Relaxed point defects in Ti2Ge3 (Cmce)

Each is one defect in a periodic cell, named by the atoms that it adds and removes. Nearby atoms may have rearranged, and its site needn't be the most stable one. Unless it was free, the lattice is the bulk crystal's, which may come from another functional.

Sb in place of one Ti atom (Ge48SbTi31), relaxed in r2SCAN:
80
Lattice="2.7514 -9.293 6.5604 2.7514 -9.293 -6.5604 2.7514 27.879 0" pbc="T T T"
Ge 5.497 16.294 -6.085
Ge 4.146 0.483 -4.912
Ti 4.143 3.123 -4.918
Ge 4.119 9.776 -4.937
Ti 4.103 12.416 -4.935
Ge 5.478 14.422 -3.784
Ge 2.768 -2.343 -3.731
Ge 2.756 5.134 -3.735
Ge 5.516 7.034 -3.728
Ti 5.448 17.1 -3.659
Ge 2.76 2.213 -2.88
Ti 2.762 10.761 -2.858
Ge 5.489 11.563 -2.852
Ti 2.8 -7.839 -2.829
Ti 5.508 1.468 -2.848
Ge 5.488 4.173 -2.784
Ge 2.689 -5.187 -2.487
Ti 4.091 -12.401 -1.687
Ti 4.163 -3.141 -1.654
Ge 4.133 -0.479 -1.659
Ti 4.152 6.225 -1.658
Ge 4.138 -9.786 -1.626
Ti 1.358 -3.092 -1.618
Ge 1.376 -0.491 -1.647
Ti 6.88 6.203 -1.631
Ge 4.129 8.839 -1.643
Ge 6.877 8.832 -1.636
Ti 4.124 15.49 -1.642
Ge 4.122 18.126 -1.62
Ge 2.813 4.118 -0.788
Ge 5.353 -16.269 -0.567
Ge 5.513 -5.142 -0.457
Ti 2.713 1.457 -0.45
Ge 5.452 13.466 -0.461
Ge 2.77 22.742 -0.501
Ti 5.514 -7.86 -0.384
Ge 2.752 -7.092 -0.396
Ge 5.472 2.283 -0.431
Ti 5.492 10.768 -0.42
Ge 2.77 11.578 -0.432
Ti 2.746 20.05 -0.428
Ti 5.522 -10.724 0.427
Ge 5.52 -2.27 0.445
Ti 2.825 -1.5 0.387
Ti 5.501 7.877 0.431
Ge 5.525 16.34 0.434
Ti 2.74 17.14 0.428
Ge 5.329 -13.327 0.498
Ge 2.753 -4.175 0.465
Ge 5.512 5.18 0.484
Ge 2.748 6.962 0.451
Ge 2.787 14.434 0.506
Ti 4.129 -6.186 1.639
Ge 1.378 0.176 1.63
Ge 4.132 0.519 1.62
Ti 4.056 3.211 1.607
Ge 4.113 19.051 1.637
Ti 4.114 21.694 1.637
Ge 4.139 -8.844 1.653
Sb 1.382 2.937 1.651
Ge 4.135 9.793 1.655
Ge 6.883 9.817 1.66
Ti 4.157 12.423 1.657
Ti 6.957 12.506 1.677
Ge 2.761 -2.289 2.815
Ti 5.493 -1.434 2.848
Ge 2.939 5.273 2.768
Ge 5.465 7.042 2.847
Ti 2.766 7.874 2.848
Ge 5.485 14.457 2.807
Ti 5.503 17.136 2.863
Ti 2.752 -7.853 3.667
Ge 2.741 -5.139 3.734
Ge 5.564 4.162 3.748
Ge 5.539 11.575 3.713
Ge 2.911 2.317 3.856
Ti 4.101 -3.135 4.936
Ge 4.14 -0.482 4.919
Ge 4.13 8.824 4.918
Ti 4.166 6.189 4.965

Sb in place of one Ge atom (Ge47SbTi32), relaxed in r2SCAN:
80
Lattice="2.7514 -9.293 6.5604 2.7514 -9.293 -6.5604 2.7514 27.879 0" pbc="T T T"
Ge 5.498 16.325 -6.103
Ge 4.133 0.484 -4.926
Ti 4.128 3.119 -4.923
Ge 4.131 9.773 -4.922
Ti 4.13 12.412 -4.923
Ge 2.752 5.141 -3.76
Ge 5.51 14.432 -3.766
Ge 2.756 -2.204 -3.692
Ge 5.506 7.023 -3.717
Ti 5.507 17.129 -3.689
Ti 5.504 1.461 -2.862
Ti 2.76 10.749 -2.859
Ti 2.754 -7.912 -2.842
Ge 2.75 2.289 -2.84
Ge 5.506 4.164 -2.804
Ge 5.507 11.573 -2.843
Sb 2.754 -5.174 -2.743
Ti 4.13 -12.42 -1.642
Ge 4.143 -9.799 -1.628
Ti 1.351 -3.078 -1.615
Ti 4.159 -3.077 -1.615
Ge 1.374 -0.45 -1.631
Ge 4.129 -0.449 -1.633
Ti 4.13 6.181 -1.639
Ti 6.875 6.187 -1.628
Ge 4.133 8.821 -1.638
Ge 6.883 8.821 -1.64
Ti 4.131 15.455 -1.638
Ge 4.118 18.078 -1.629
Ge 5.51 -5.127 -0.476
Ge 2.76 4.163 -0.491
Ge 5.497 13.439 -0.498
Ge 2.75 22.753 -0.477
Ti 5.501 -7.844 -0.426
Ge 2.753 -7.103 -0.404
Ti 2.754 1.469 -0.42
Ge 5.512 2.284 -0.446
Ti 5.506 10.747 -0.426
Ge 2.75 11.573 -0.446
Ti 2.757 20.037 -0.428
Ge 5.514 -13.47 0.439
Ti 5.513 -10.751 0.429
Ti 2.757 -1.44 0.427
Ge 2.753 7.026 0.442
Ti 5.503 7.841 0.423
Ge 5.509 16.3 0.446
Ti 2.751 17.132 0.428
Ge 2.753 -4.117 0.519
Ge 5.514 -2.261 0.457
Ge 5.502 5.139 0.482
Ge 2.755 14.431 0.487
Ge 4.134 -8.82 1.645
Ti 4.129 -6.171 1.63
Ge 1.382 0.474 1.642
Ge 4.133 0.482 1.639
Ti 1.393 3.11 1.607
Ti 4.132 3.122 1.636
Ge 4.129 9.768 1.637
Ge 6.879 9.762 1.64
Ti 4.128 12.41 1.634
Ti 6.865 12.4 1.605
Ge 4.123 19.054 1.647
Ti 4.13 21.706 1.63
Ge 2.755 -2.275 2.837
Ge 2.828 5.161 2.783
Ge 5.504 7.018 2.841
Ge 5.429 14.448 2.787
Ti 5.509 -1.446 2.866
Ti 2.749 7.847 2.861
Ti 5.509 17.134 2.861
Ti 2.749 -7.833 3.693
Ge 2.758 -5.129 3.748
Ge 2.773 2.25 3.709
Ge 5.49 11.538 3.707
Ge 5.505 4.157 3.759
Ti 4.134 -3.107 4.915
Ge 4.139 -0.467 4.927
Ti 4.137 6.186 4.931
Ge 4.122 8.823 4.921
Ge 2.753 -7.018 6.104

One Ti vacancy (Ge48Ti31), relaxed in r2SCAN:
79
Lattice="2.7514 -9.293 6.5604 2.7514 -9.293 -6.5604 2.7514 27.879 0" pbc="T T T"
Ge 5.517 16.367 -6.13
Ge 4.129 0.458 -4.936
Ti 4.143 3.106 -4.929
Ge 4.124 9.764 -4.928
Ti 4.103 12.403 -4.892
Ge 5.498 14.465 -3.793
Ge 2.753 -2.352 -3.734
Ge 2.742 5.108 -3.712
Ge 5.496 7.016 -3.718
Ti 5.552 17.179 -3.714
Ti 5.487 1.449 -2.853
Ge 2.762 2.24 -2.889
Ti 2.732 10.748 -2.877
Ti 2.718 -7.85 -2.777
Ge 2.897 -5.167 -2.839
Ge 5.541 4.163 -2.83
Ge 5.513 11.583 -2.814
Ti 4.141 -3.155 -1.657
Ge 1.37 -0.498 -1.665
Ge 4.136 -0.529 -1.656
Ti 4.112 -12.41 -1.65
Ge 4.131 -9.774 -1.61
Ti 1.371 -3.144 -1.642
Ti 4.133 6.159 -1.64
Ti 6.882 6.184 -1.636
Ge 4.126 8.811 -1.64
Ge 6.894 8.836 -1.636
Ti 4.133 15.457 -1.64
Ge 4.118 18.072 -1.63
Ti 2.782 1.437 -0.507
Ge 2.741 11.558 -0.46
Ge 5.523 13.445 -0.459
Ti 5.486 -7.825 -0.442
Ge 2.736 -7.033 -0.397
Ge 5.531 -5.105 -0.432
Ge 5.504 2.274 -0.429
Ge 2.61 4.138 -0.438
Ti 5.516 10.746 -0.401
Ti 2.761 20.04 -0.421
Ge 2.707 22.759 -0.437
Ge 5.514 -13.55 0.438
Ti 5.507 -10.782 0.434
Ge 5.48 -2.269 0.444
Ti 2.7 -1.412 0.432
Ge 2.756 6.963 0.446
Ti 5.509 7.84 0.425
Ge 5.507 16.288 0.444
Ti 2.753 17.129 0.431
Ge 2.753 -4.15 0.462
Ge 5.502 5.124 0.481
Ge 2.759 14.42 0.481
Ge 4.134 -8.832 1.635
Ti 4.131 -6.176 1.634
Ge 4.112 0.478 1.621
Ge 1.377 0.928 1.639
Ti 4.014 3.107 1.589
Ti 4.145 12.391 1.617
Ge 4.122 9.752 1.654
Ge 6.887 9.772 1.658
Ti 6.988 12.404 1.686
Ge 4.13 19.067 1.658
Ti 4.114 21.711 1.654
Ge 2.747 -2.213 2.849
Ge 2.755 5.043 2.833
Ge 5.511 7.011 2.837
Ti 2.758 7.805 2.85
Ge 5.5 14.406 2.805
Ti 5.505 17.115 2.847
Ti 5.489 -1.445 2.857
Ti 2.777 -7.825 3.718
Ge 2.746 -5.096 3.703
Ge 2.651 2.322 3.668
Ge 5.471 4.16 3.735
Ge 5.503 11.563 3.711
Ti 4.109 -3.132 4.935
Ge 4.108 -0.47 4.921
Ti 4.145 6.184 4.93
Ge 4.123 8.821 4.918
Ge 2.85 -6.973 6.168

One Ge vacancy (Ge47Ti32), relaxed in r2SCAN:
79
Lattice="2.7514 -9.293 6.5604 2.7514 -9.293 -6.5604 2.7514 27.879 0" pbc="T T T"
Ge 4.164 0.467 -4.939
Ti 4.144 3.108 -4.928
Ge 4.033 9.78 -4.947
Ti 4.108 12.414 -4.912
Ge 2.766 5.147 -3.775
Ge 5.499 14.437 -3.771
Ge 2.758 -2.282 -3.73
Ge 5.496 7.041 -3.714
Ti 5.479 17.106 -3.652
Ti 5.507 1.459 -2.864
Ge 2.753 2.266 -2.872
Ti 2.703 10.739 -2.87
Ti 2.729 -7.833 -2.794
Ge 2.752 -5.13 -2.822
Ge 5.518 4.181 -2.822
Ge 5.478 11.566 -2.83
Ge 4.131 -9.757 -1.658
Ge 4.137 -0.488 -1.663
Ge 6.881 8.82 -1.655
Ti 4.125 -12.416 -1.632
Ti 1.38 -3.12 -1.646
Ti 4.129 -3.131 -1.644
Ge 1.369 -0.456 -1.619
Ti 4.129 6.175 -1.64
Ti 6.884 6.193 -1.622
Ge 4.127 8.83 -1.641
Ti 4.122 15.451 -1.624
Ge 4.116 18.097 -1.615
Ge 5.523 -5.124 -0.463
Ti 2.779 1.468 -0.488
Ge 2.741 4.184 -0.451
Ge 5.521 13.434 -0.488
Ge 2.744 22.763 -0.452
Ti 5.506 -7.836 -0.408
Ge 2.746 -7.021 -0.413
Ge 5.485 2.251 -0.427
Ti 5.547 10.738 -0.409
Ge 2.773 11.559 -0.449
Ti 2.744 20.045 -0.417
Ge 5.542 -13.486 0.433
Ti 5.497 -10.749 0.417
Ge 5.486 -2.25 0.444
Ti 2.766 -1.473 0.374
Ge 2.757 7.033 0.431
Ti 5.532 7.853 0.421
Ti 2.739 17.139 0.429
Ge 2.739 -4.144 0.5
Ge 5.507 5.137 0.483
Ge 2.745 14.425 0.476
Ge 5.501 16.298 0.455
Ge 2.798 25.681 0.454
Ge 4.129 -8.812 1.637
Ti 4.131 -6.169 1.635
Ti 1.376 3.07 1.64
Ti 4.1 3.106 1.644
Ge 7.171 9.78 1.562
Ti 4.144 12.412 1.634
Ti 6.906 12.403 1.63
Ge 3.828 0.488 1.718
Ge 4.217 9.774 1.67
Ge 4.091 19.061 1.659
Ti 4.113 21.701 1.652
Ge 2.696 -2.211 2.821
Ge 2.742 5.088 2.842
Ge 5.519 7.036 2.84
Ge 5.491 14.424 2.82
Ti 5.469 -1.434 2.859
Ti 2.766 7.835 2.853
Ti 5.517 17.14 2.864
Ti 2.749 -7.834 3.686
Ge 2.749 -5.119 3.736
Ge 2.686 2.181 3.705
Ge 5.524 11.544 3.708
Ge 5.476 4.155 3.759
Ti 4.127 -3.103 4.891
Ge 4.122 -0.477 4.936
Ti 4.124 6.189 4.922
Ge 4.126 8.83 4.919
Ge 2.816 -7.108 6.133
